Relaxed point defects in Sc2N3Hf (P-3m1)

Each is one defect in a periodic cell, named by the atoms that it adds and removes. Nearby atoms may have rearranged, and its site needn't be the most stable one. Unless it was free, the lattice is the bulk crystal's, which may come from another functional.

O in place of one N atom (Hf28N83OSc56), relaxed in r2SCAN:
168
Lattice="-7.9396 -2.7504 0 6.3517 -5.5007 0 0 0 31.4187" pbc="T T T"
Sc -3.176 -5.501 0.001
Sc 0 -5.501 0.001
Sc 3.176 -5.501 0.001
Sc -4.764 -2.75 0.001
Sc -1.588 -2.75 0.001
Sc 1.588 -2.75 0.001
Sc 0 0 0.001
N -1.588 -6.417 1.34
N 1.588 -6.417 1.34
N -6.352 -3.667 1.34
N -3.176 -3.667 1.34
N 0 -3.667 1.34
N 3.176 -3.667 1.34
N -1.588 -0.917 1.34
Hf 0 -7.334 2.613
Hf -4.764 -4.584 2.613
Hf -1.588 -4.584 2.613
Hf 1.588 -4.584 2.613
Hf 4.764 -4.584 2.613
Hf -3.176 -1.834 2.613
Hf 0 -1.834 2.613
N -3.176 -5.501 3.87
N 0 -5.501 3.87
N 3.176 -5.501 3.87
N -4.764 -2.75 3.87
N -1.588 -2.75 3.87
N 1.588 -2.75 3.87
N 0 0 3.87
Sc -1.588 -6.417 5.284
Sc 1.588 -6.417 5.285
Sc -6.352 -3.667 5.284
Sc -3.176 -3.667 5.285
Sc 0 -3.667 5.284
Sc 3.176 -3.667 5.284
Sc -1.588 -0.917 5.285
N 0 -7.334 6.495
N -4.763 -4.584 6.495
N -1.588 -4.584 6.495
N 1.588 -4.584 6.495
N 4.764 -4.584 6.495
N -3.176 -1.834 6.495
N 0 -1.833 6.495
Hf -3.176 -5.502 7.873
Hf -0.001 -5.5 7.873
Hf 3.176 -5.5 7.872
Hf -4.764 -2.75 7.872
Hf -1.588 -2.751 7.872
Hf 1.588 -2.75 7.872
Hf -7.939 -2.75 7.873
N 0 -7.334 9.222
N -4.763 -4.584 9.224
N -1.588 -4.584 9.222
N 1.588 -4.585 9.224
N 4.764 -4.584 9.222
N -3.176 -1.834 9.224
N -0.001 -1.833 9.224
Sc -1.588 -6.417 10.518
Sc 1.589 -6.416 10.51
Sc -6.352 -3.67 10.512
Sc -3.177 -3.667 10.51
Sc 0.003 -3.666 10.512
Sc 3.173 -3.665 10.512
Sc -1.587 -0.918 10.51
N -1.588 -8.243 11.831
N -3.169 -5.504 11.831
N -0.006 -5.505 11.831
N 3.184 -5.498 11.825
N -1.59 -2.759 11.825
N 1.588 -2.75 11.818
N -4.77 -2.744 11.825
Sc 0.03 -7.351 13.083
Sc -4.76 -4.592 13.108
Sc 1.579 -4.583 13.108
Sc 4.734 -4.602 13.083
Sc -1.588 -4.549 13.083
Sc -3.176 -1.834 13.107
Sc 0.005 -1.826 13.108
O -1.588 -6.417 14.408
N 1.572 -6.421 14.41
N -6.363 -3.655 14.411
N -3.165 -3.679 14.41
N -0.005 -3.682 14.411
N 3.191 -3.664 14.411
N -1.584 -0.901 14.41
Sc -3.207 -5.484 15.736
Sc 0.03 -5.482 15.736
Sc 3.186 -5.501 15.71
Sc -1.593 -2.758 15.71
Sc 1.588 -2.75 15.71
Sc -4.768 -2.742 15.71
Sc 0.001 -0.035 15.736
N -0.008 -7.331 16.988
N -4.756 -4.592 16.995
N -1.587 -4.592 16.988
N 1.578 -4.586 16.995
N 4.77 -4.579 16.988
N -3.176 -1.834 17.003
N 0.003 -1.823 16.995
Sc -1.588 -6.417 18.31
Sc 1.591 -6.419 18.316
Sc -6.351 -3.667 18.318
Sc -3.176 -3.663 18.316
Sc 0 -3.666 18.318
Sc 3.175 -3.668 18.318
Sc -1.591 -0.919 18.316
N -3.177 -5.501 19.599
N 0 -5.499 19.599
N 3.176 -5.5 19.596
N -4.764 -2.751 19.596
N -1.587 -2.751 19.596
N 1.588 -2.75 19.595
N 0.001 -0.001 19.599
Sc -0.001 -7.334 20.9
Sc -4.763 -4.584 20.902
Sc -1.588 -4.585 20.9
Sc 1.587 -4.584 20.902
Sc 4.765 -4.583 20.9
Sc -3.176 -1.834 20.904
Sc 0 -1.832 20.902
N -1.588 -6.417 22.199
N 1.588 -6.418 22.199
N -6.352 -3.667 22.199
N -3.176 -3.667 22.199
N 0 -3.667 22.199
N 3.176 -3.667 22.199
N -1.588 -0.917 22.199
Hf -3.176 -5.501 23.546
Hf 0 -5.501 23.546
Hf 3.176 -5.5 23.546
Hf -4.764 -2.75 23.546
Hf -1.588 -2.751 23.546
Hf 1.588 -2.75 23.546
Hf 0 0 23.546
N -1.588 -6.417 24.925
N 1.588 -6.418 24.925
N -6.352 -3.667 24.925
N -3.176 -3.667 24.925
N 0 -3.667 24.925
N 3.176 -3.667 24.925
N -1.588 -0.917 24.925
Sc 0 -7.334 26.136
Sc -4.764 -4.584 26.135
Sc -1.588 -4.584 26.136
Sc 1.588 -4.584 26.135
Sc 4.764 -4.584 26.136
Sc -3.176 -1.834 26.135
Sc 0 -1.833 26.135
N -3.176 -5.501 27.55
N 0 -5.501 27.55
N 3.176 -5.501 27.55
N -4.764 -2.75 27.55
N -1.588 -2.75 27.55
N 1.588 -2.75 27.551
N 0 0 27.55
Hf -1.588 -6.417 28.807
Hf 1.588 -6.418 28.807
Hf -6.352 -3.667 28.807
Hf -3.176 -3.667 28.807
Hf 0 -3.667 28.807
Hf 3.176 -3.667 28.807
Hf -1.588 -0.917 28.807
N 0 -7.334 30.08
N -4.764 -4.584 30.08
N -1.588 -4.584 30.08
N 1.588 -4.584 30.08
N 4.764 -4.584 30.08
N -3.176 -1.834 30.08
N 0 -1.834 30.08
